Relaxed structures: amorphous Al40La38Hf22 oxide

A learned potential made each cell by melting and quenching, and DFT then relaxed it at 0 K.

A cell of the glass, with its volume free (Al15Hf8La15O61), relaxed in r2SCAN+rVV10:
99
Lattice="11.0262 0 0 0 11.0262 0 0 0 11.0262" pbc="T T T"
O 5.362 0.679 0.02
O 10.939 10.654 0.148
O 8.514 0.906 0.256
O 9.543 4.781 0.265
O 9.633 7.868 0.299
O 7.03 6.976 0.437
La 7.328 4.567 0.711
O 0.21 2.31 0.866
Al 10.137 0.935 0.984
La 0.681 8.624 1.053
O 4.515 3.36 1.179
Al 3.149 4.446 1.168
O 3.883 6.029 1.192
O 3.241 8.642 1.209
Al 8.392 7.437 1.517
O 6.757 2.584 1.803
O 3.668 10.912 1.887
La 10.686 4.651 2.3
O 2.015 4.371 2.403
O 8.503 5.942 2.526
O 0.551 6.85 2.489
O 8.139 8.814 2.598
O 9.735 0.609 2.652
O 5.34 7.909 2.747
Al 4.213 9.353 2.69
Al 5.348 3.175 2.847
Al 4.665 6.311 2.814
O 5.756 4.936 2.946
La 7.322 0.817 3.002
O 0.479 9.615 3.127
La 2.138 0.605 3.672
O 5.583 10.119 3.723
O 3.841 2.751 3.789
Al 6.746 8.675 3.778
O 9.474 3.424 3.935
O 3.055 9.212 4.053
Hf 9.803 10.171 4.084
O 1.023 2.571 4.225
O 3.522 6.04 4.153
O 6.372 2.603 4.283
Hf 2.391 4.116 4.387
La 7.71 4.74 4.5
La 1.289 7.606 4.46
Al 10.342 2.127 4.87
O 0.736 5.255 4.941
O 7.896 9.7 4.879
O 8.775 1.014 4.994
O 6.558 7.311 5.025
O 0.072 0.365 5.256
O 10.472 8.843 5.565
O 3.3 0.661 5.832
La 4.224 9.598 5.945
La 5.032 2.312 6.11
O 3.344 4.194 6.223
Al 10.688 4.886 6.294
O 9.108 5.66 6.268
La 4.825 6.225 6.303
Al 7.837 0.329 6.37
O 10.618 3.069 6.435
La 8.397 7.983 6.53
O 6.295 4.446 6.697
O 6.119 10.838 6.679
Al 10.807 10.334 6.753
O 2.814 7.333 6.892
O 1.51 9.773 7.114
O 7.437 1.927 7.153
O 8.995 10.276 7.21
O 0.448 5.55 7.737
O 5.821 8.363 7.754
O 10.86 0.662 8.037
La 2.301 0.784 8.018
Al 10.511 2.407 8.074
Hf 7.378 3.587 8.227
Hf 1.554 8.088 8.288
Al 5.858 10.091 8.319
La 2.485 4.708 8.406
O 10.663 8.302 8.44
O 4.001 2.704 8.507
O 9.277 3.467 8.71
O 4.249 10.687 8.709
O 8.152 7.84 8.891
O 0.979 2.759 8.979
O 7.26 5.342 9.327
O 4.541 6.201 9.288
O 7.118 10.713 9.335
La 9.782 6.055 9.455
Hf 6.399 7.226 9.57
La 9.313 9.868 9.659
O 6.506 2.666 9.883
O 1.784 6.635 9.895
O 2.398 9.107 9.85
Hf 4.428 2.379 10.415
O 5.076 8.698 10.394
Al 7.005 1.023 10.463
O 2.71 1.137 10.523
Al 1.396 2.406 10.661
O 2.579 3.758 10.698
Hf 3.523 7.312 10.679
Hf 3.806 10.306 10.919

A cell of the glass, with its volume free (Al16Hf9La14O63), relaxed in r2SCAN+rVV10:
102
Lattice="11.0508 0 0 0 11.0508 0 0 0 11.0508" pbc="T T T"
O 5.384 6.135 0.14
O 9.485 4.861 0.293
O 8.165 7.005 0.316
La 4.28 9.874 0.308
O 2.661 5.239 0.395
O 1.324 2.69 0.459
Al 3.741 6.628 0.613
Hf 10.827 1.425 0.697
La 0.745 9.215 0.709
La 7.21 5.01 1.25
O 7.992 10.969 1.437
La 0.582 4.889 1.461
La 3.301 2.178 1.738
O 4.027 7.913 1.866
O 0.363 0.135 2.044
O 10.143 2.744 1.98
La 7.738 8.61 2.151
O 4.205 0.177 2.271
O 10.092 8.628 2.28
O 1.338 7.185 2.577
O 7.398 2.55 2.654
Al 7.572 0.806 2.861
O 6.848 6.548 2.925
O 4.984 3.394 3.044
O 10.003 5.825 3.196
O 2.253 3.796 3.318
Al 10.778 7.363 3.261
Al 9.177 2.73 3.445
Hf 2.994 7.945 3.614
O 4.036 6.078 3.846
Al 4.814 10.779 3.83
O 6.484 0.03 3.93
O 8.936 1.057 4.044
Al 3.852 4.333 4.002
O 1.886 9.693 4.009
Al 6.491 3.344 4.1
La 10.532 10.323 4.137
Al 5.773 6.388 4.266
O 4.482 9.141 4.274
O 10.55 3.357 4.405
O 8.219 4.031 4.369
O 8.372 9.122 4.359
Al 9.832 4.953 4.709
O 10.84 7.908 4.917
O 1.243 1.173 4.985
O 5.796 4.774 5.045
Hf 1.315 3.148 5.106
O 3.984 0.531 5.232
Al 2.314 10.876 5.252
O 6.275 2.325 5.58
O 3.399 3.55 5.618
O 0.661 5.309 5.573
O 2.645 7.363 5.608
O 5.97 7.408 5.638
Al 0.96 7.067 5.893
La 7.776 0.435 6.315
O 9.296 5.55 6.283
La 8.296 7.942 6.252
Hf 4.5 2.032 6.663
La 4.468 9 6.714
O 9.6 10.002 6.779
O 2.293 10.106 6.811
La 4.194 5.646 6.936
O 0.64 3.172 7.017
La 7.482 4.183 7.013
O 8.996 2.257 7.303
O 0.367 7.091 7.546
O 6.614 9.483 7.515
Hf 10.928 5.064 7.656
O 6.349 5.949 7.756
O 5.923 1.116 7.926
O 2.981 1.606 7.968
Al 10.609 2.114 7.964
O 4.901 3.549 8.008
O 3.627 7.4 8.28
O 1.844 5.299 8.432
O 0.27 0.629 8.5
Hf 2.247 10.876 8.713
Hf 9.981 9.863 8.765
O 9.253 5.333 8.884
O 4.272 10.312 8.917
Al 6.271 10.56 9.005
O 8.177 10.858 9.033
O 9.156 8.047 9.11
O 10.772 3.408 9.219
Hf 1.771 7.266 9.174
O 0.953 9.191 9.176
La 2.369 3.381 9.535
La 6.625 7.297 9.54
Hf 5.823 2.487 9.589
O 7.32 3.75 9.836
Al 9.16 3.71 10.033
Al 9.548 6.555 10.257
O 6.28 9.33 10.416
O 6.415 0.811 10.461
O 0.229 6.823 10.596
Al 8.236 0.413 10.748
O 9.1 1.99 10.675
O 2.265 0.026 10.773
O 4.306 2.753 10.78
O 2.821 7.947 10.772
O 10.05 10.619 10.777

A cell of the glass, with its volume free (Al15Hf8La15O61), relaxed in r2SCAN+rVV10:
99
Lattice="11.0772 0 0 0 11.0772 0 0 0 11.0772" pbc="T T T"
La 6.534 9.699 0.088
Al 8.113 2.045 0.225
O 5.576 4.008 0.201
Al 9.821 10.456 0.268
O 8.315 0.303 0.414
Hf 0.442 1.693 0.447
Al 3.383 9.116 0.413
Hf 9.126 7.165 0.505
Al 1.186 7.189 0.638
La 4.732 6.084 0.882
O 0.343 3.819 0.994
O 7.278 7.539 1.051
O 4.674 1.56 1.249
O 4.734 8.649 1.447
O 3.271 4 1.501
O 0.066 8.272 1.466
O 2.344 9.942 1.488
O 10.564 0.066 1.655
O 1.679 1.443 1.936
O 7.949 2.664 1.885
Al 1.672 4.389 2.071
O 1.466 6.184 2.109
O 9.721 6.229 2.126
O 6.572 10.447 2.432
La 5.579 3.222 2.689
Hf 0.839 10.106 2.818
La 4.323 10.88 2.892
O 5.507 5.601 2.957
Al 0.04 7.058 2.964
La 8.522 0.423 3.219
La 6.733 8.18 3.255
O 8.773 9.216 3.525
O 1.375 3.797 3.696
La 9.122 4.558 3.698
Hf 1.812 1.829 3.906
O 11.055 0.63 4.014
O 0.462 8.508 3.977
O 3.847 1.933 4.094
O 2.318 10.66 4.12
O 10.784 6.005 4.399
O 7.904 6.479 4.492
O 7.124 3.648 4.742
O 5.336 9.717 5.011
O 7.006 0.872 5.068
O 9.553 2.322 5.305
O 3.107 7.693 5.346
La 9.468 8.027 5.431
La 1.852 5.755 5.493
La 5.927 5.497 5.56
Al 10.799 1.143 5.811
O 3.841 4.543 5.818
O 1.429 1.653 5.855
Al 4.422 8.616 5.988
Al 6.523 10.648 6.182
Hf 7.786 2.437 6.255
La 1.558 9.606 6.28
O 10.423 10.529 6.343
La 3.874 2.332 6.495
O 0.405 7.487 6.533
O 7.555 9.207 6.467
O 5.412 7.485 6.86
O 5.307 0.227 7.381
O 6.05 2.957 7.435
O 7.37 5.877 7.423
O 3.676 9.305 7.431
O 7.696 0.807 7.555
O 2.183 3.153 7.832
O 8.702 3.481 7.808
O 2.452 0.344 7.933
O 10.843 1.631 7.905
Hf 7.1 7.798 8.012
O 1.812 6 8.079
O 9.248 7.83 8.132
Al 1.478 1.649 8.447
La 9.317 10.382 8.386
Al 6.213 1.448 8.52
Hf 0.09 7.205 8.468
Al 3.974 10.793 8.55
Al 10.021 2.931 8.724
La 3.676 7.367 8.752
O 1.026 8.785 8.793
Al 1.921 4.459 8.915
O 7.096 9.559 9.027
O 0.126 4.211 9.198
La 6.982 4.544 9.235
O 4.554 1.433 9.363
O 5.86 6.94 9.566
O 7.086 2.139 9.907
O 3.318 4.647 9.941
O 4.111 9.751 10.025
O 10.824 0.247 10.211
O 1.883 2.059 10.205
O 9.676 2.75 10.551
O 8.831 5.393 10.619
O 0.083 6.388 10.597
O 9.222 8.98 10.715
Al 10.442 4.614 10.784
Hf 3.963 2.775 10.901
O 2.733 7.535 11.02

A cell of the glass, with its volume free (Al15Hf9La15O63), relaxed in r2SCAN+rVV10:
102
Lattice="11.194 0 0 0 11.194 0 0 0 11.194" pbc="T T T"
O 0.31 3.431 0.151
O 5.433 3.556 0.216
Al 0.65 5.166 0.184
O 7.723 4.693 0.445
Al 5.064 10.143 0.448
La 1.43 10.129 0.568
O 2.748 7.961 0.84
O 4.931 6.031 0.949
Al 6.924 3.201 1.016
O 2.877 3.028 1.116
O 4.876 0.466 1.286
O 0.336 8.299 1.343
O 10.227 0.984 1.494
Al 4.276 7.511 1.612
O 5.39 8.862 1.609
O 9.413 6.889 1.706
O 2.021 0.672 1.843
Al 3.545 1.511 1.757
O 0.962 5.651 1.822
Al 8.429 5.476 1.857
O 7.707 10.91 1.929
Al 1.631 7.268 2.135
La 0.66 2.536 2.285
La 7.778 8.554 2.481
Al 9.216 0.296 2.724
O 6.856 3.076 2.731
O 9.387 4.168 2.688
La 4.071 4.424 2.786
O 7.139 6.175 2.811
O 3.327 6.894 2.992
La 6.117 0.795 3.338
O 4.243 2.074 3.276
O 9.721 9.921 3.308
Al 8.322 3.199 3.781
O 2.038 4.067 3.848
O 0.9 7.648 3.788
O 8.612 1.462 3.901
La 10.762 5.66 4.074
O 1.181 10.676 4.543
Hf 11.07 9.237 4.626
O 6.53 8.8 4.718
O 9.393 7.4 4.932
La 6.808 6.372 5.045
O 8.132 4.27 5.143
O 4.641 5.494 5.148
La 2.824 7.202 5.355
O 0.269 2.926 5.514
O 3.796 9.386 5.507
O 5.971 0.162 5.636
Al 1.74 3.882 5.565
O 1.053 5.538 5.91
Al 5.492 9.604 5.895
O 9.671 9.766 6.179
Hf 2.252 10.546 6.274
O 5.856 2.998 6.417
O 1.064 8.768 6.353
Al 9.003 8.174 6.468
Al 5.195 1.423 6.651
O 8.872 2.262 6.66
O 2.989 3.581 6.774
Al 7.747 3.708 6.903
O 3.686 0.647 6.998
La 8.055 0.214 7.051
Hf 4.601 4.725 7.051
O 0.722 0.441 7.19
Hf 10.832 2.102 7.227
O 6.744 5.28 7.183
O 7.458 7.696 7.179
O 3.455 6.356 7.53
O 5.605 9.493 7.707
O 9.248 4.76 7.793
O 9.785 7.358 7.822
Al 8.188 6.171 7.992
O 6.008 0.954 8.206
La 0.315 5.836 8.156
O 2.621 9.821 8.254
La 11.01 9.702 8.352
O 0.397 3.391 8.529
O 7.379 3.283 8.709
O 8.443 9.829 8.68
Hf 4.345 10.814 8.84
O 9.747 1.167 8.895
O 4.862 4.301 9.137
Hf 6.944 8.531 9.23
La 2.992 7.647 9.533
O 7.586 6.488 9.599
O 0.618 7.883 9.639
O 4.038 1.463 9.738
Hf 5.887 2.449 9.669
La 2.457 3.189 9.913
La 9.425 3.442 9.949
O 5.293 7.396 9.892
O 1.938 5.423 10.172
O 6.123 10.23 10.225
Hf 5.943 5.545 10.505
O 10.405 5.795 10.552
O 3.618 9.982 10.614
O 10.597 9.881 10.672
La 8.626 11.077 10.811
O 7.453 2.009 11.038
O 8.242 8.607 11.101
Hf 10.18 7.798 11.155

A cell of the glass, with its volume free (Al16Hf8La14O61), relaxed in r2SCAN+rVV10:
99
Lattice="11.0401 0 0 0 11.0401 0 0 0 11.0401" pbc="T T T"
Al 2.777 3.866 0.04
Al 3.618 1.087 0.136
O 6.929 0.15 0.179
La 7.785 6.625 0.616
O 0.179 6.124 0.662
O 5.171 5.459 0.777
Hf 0.314 2.101 0.929
O 2.24 1.465 1.205
Al 8.818 3.563 1.181
O 6.767 8.557 1.181
O 8.565 1.743 1.439
O 6.044 3.083 1.425
O 9.202 9.815 1.538
O 4.521 0.865 1.73
O 2.556 4.323 1.732
Hf 6.51 1.155 1.841
O 2.685 7.125 1.806
La 4.423 9.039 1.957
O 10.422 3.525 2.123
La 0.516 9.629 2.308
O 7.996 4.713 2.394
O 0.135 0.844 2.504
Al 7.729 9.416 2.488
Hf 3.95 5.634 2.591
Al 3.041 0.944 2.725
Al 6.634 3.752 2.937
La 0.683 5.429 2.896
O 6.321 10.451 2.915
O 2.666 10.276 2.987
O 5.155 7.165 3.147
O 7.023 2.18 3.669
O 8.099 8.229 3.716
O 5.303 4.45 3.872
O 10.725 7.58 3.897
La 9.704 1.728 3.978
O 3.388 1.905 4.078
O 8.558 10.716 4.129
O 2.716 5.697 4.184
La 6.647 6.865 4.821
O 0.115 10.32 4.762
O 0.824 2.884 4.911
Hf 9.426 9.234 5.118
La 6.426 0.193 5.228
Al 2.42 2.321 5.434
Al 5.086 3.539 5.447
O 9.355 3.79 5.41
Al 10.529 6.93 5.533
O 5.899 9.005 5.65
O 0.418 5.53 5.775
O 2.958 8.578 5.887
Al 10.979 3.874 6.03
O 5.302 1.945 6.126
O 8.88 7.221 6.113
O 3.426 3.707 6.174
O 6.599 4.285 6.17
Hf 1.532 9.933 6.154
O 8.215 1.571 6.4
La 2.72 5.999 6.423
O 0.177 8.323 6.388
O 2.077 0.892 6.474
Al 8.075 3.317 6.489
Al 4.558 8.559 6.653
O 4.947 6.82 6.835
O 9.041 10.065 6.931
Al 8.221 0.376 7.735
O 0.383 3.49 7.661
O 6.51 0.052 7.95
O 8.517 3.876 8.133
O 4.209 9.495 8.104
La 7.06 5.826 8.166
O 1.195 10.013 8.176
La 4.866 1.761 8.325
La 0.702 1.413 8.648
La 10.24 8.451 8.587
O 0.975 6.892 9.02
O 8.953 1.226 9.094
O 5.332 4.785 9.289
La 10.74 4.941 9.45
O 9.013 6.59 9.429
O 2.804 0.771 9.515
Hf 2.794 9.686 9.54
Al 8.265 2.881 9.597
O 6.546 2.451 9.682
O 8.591 9.624 9.732
La 6.183 9.459 9.77
O 6.244 7.107 9.898
Al 4.641 6.209 10.226
O 3.723 7.838 10.249
O 2.946 5.416 10.264
O 1.305 3.148 10.426
O 4.136 2.779 10.685
O 9.769 3.085 10.682
O 10.927 0.524 10.798
Al 5.819 3.778 10.791
O 7.705 4.31 10.835
O 4.208 10.401 10.848
Hf 1.817 7.036 10.936
Hf 8.949 0.05 11.011
O 1.407 9.036 10.96

A cell of the glass, with its volume free (Al15Hf9La15O63), relaxed in r2SCAN+rVV10:
102
Lattice="11.184 0 0 0 11.184 0 0 0 11.184" pbc="T T T"
O 6.726 10.781 0.019
Hf 9.896 3.202 0.065
La 1.769 8.029 0.17
O 4.029 1.371 0.419
Al 1.747 4.743 0.396
La 5.837 8.622 0.411
O 1.307 0.631 0.511
Al 4.042 3.126 0.582
O 9.632 5.171 0.554
Al 8.329 10.328 0.625
Al 6.586 3.722 0.892
O 6.804 5.468 0.919
O 8.043 2.797 1.207
O 10.965 8.51 1.162
Al 1.236 2.067 1.584
O 2.485 3.341 1.621
O 4.079 7.622 1.576
O 9.298 0.127 1.671
O 1.756 6.012 1.724
O 7.827 9.035 1.772
O 10.681 2.449 1.876
O 5.215 3.411 1.983
La 9.398 7.087 2.01
La 4.141 5.547 2.525
La 0.163 10.41 2.461
O 5.109 10.138 2.709
Hf 8.922 1.765 2.821
O 1.918 8.672 2.78
O 1.713 1.106 3.075
La 5.016 1.289 3.177
Al 1.434 6.983 3.184
Hf 3.892 8.758 3.31
O 7.306 0.777 3.56
O 11.057 6.695 3.764
O 5.295 7.381 3.904
La 7.398 9.523 3.991
O 8.772 3.358 4.146
O 8.215 7.184 4.062
O 10.065 9.606 4.216
O 2.742 6.501 4.305
O 10.108 1.234 4.499
Al 1.713 1.715 4.704
O 5.922 2.824 4.679
La 7.257 5.088 4.81
O 0.849 3.197 4.965
O 3.46 1.909 5.109
Al 10.263 3.158 5.186
O 3.63 9.047 5.306
O 4.953 5.191 5.588
La 9.982 7.407 5.635
O 10.189 4.886 5.847
Hf 4.394 7.205 5.833
O 5.881 10.726 5.861
Hf 10.509 10.84 5.906
O 1.267 0.564 5.968
La 7.545 1.608 6.013
O 8.467 10.325 6.135
Hf 4.631 3.192 6.216
La 1.573 5.118 6.211
O 0.208 9.147 6.468
O 8.192 6.135 6.726
O 9.725 2.556 6.825
O 6.053 7.949 6.826
La 3.532 11.046 6.772
O 7.29 3.755 6.864
O 3.309 6.58 7.311
O 5.272 1.763 7.398
O 3.083 3.782 7.41
Hf 6.869 9.918 7.395
O 0.624 6.812 7.481
Hf 9.111 4.387 7.62
Al 7.247 7.069 7.805
O 10.509 0.094 7.911
Al 0.924 8.519 7.908
O 2.474 9.251 8.192
O 0.034 4.332 8.313
O 8.168 8.509 8.283
O 7.655 0.361 8.418
La 0.702 2.043 8.543
O 5.14 10.109 8.563
Al 0.117 5.998 8.992
O 9.542 6.307 9.028
Al 9.298 0.243 9.149
O 2.782 0.935 9.104
La 4.266 5.451 9.091
O 6.598 6.078 9.066
Al 3.824 9.16 9.26
O 0.007 8.339 9.424
O 8.592 3.896 9.631
Al 9.402 8.361 9.643
La 5.729 1.152 9.7
O 4.297 7.632 9.914
O 9.944 1.634 9.983
O 1.34 5.965 10.259
O 9.223 10.067 10.279
Hf 8.074 5.691 10.465
O 5.611 3.297 10.653
Al 2.773 0.399 10.797
O 3.383 9.919 10.811
O 8.324 7.64 10.882
O 0.721 3.393 10.962
O 3.523 4.753 11.183
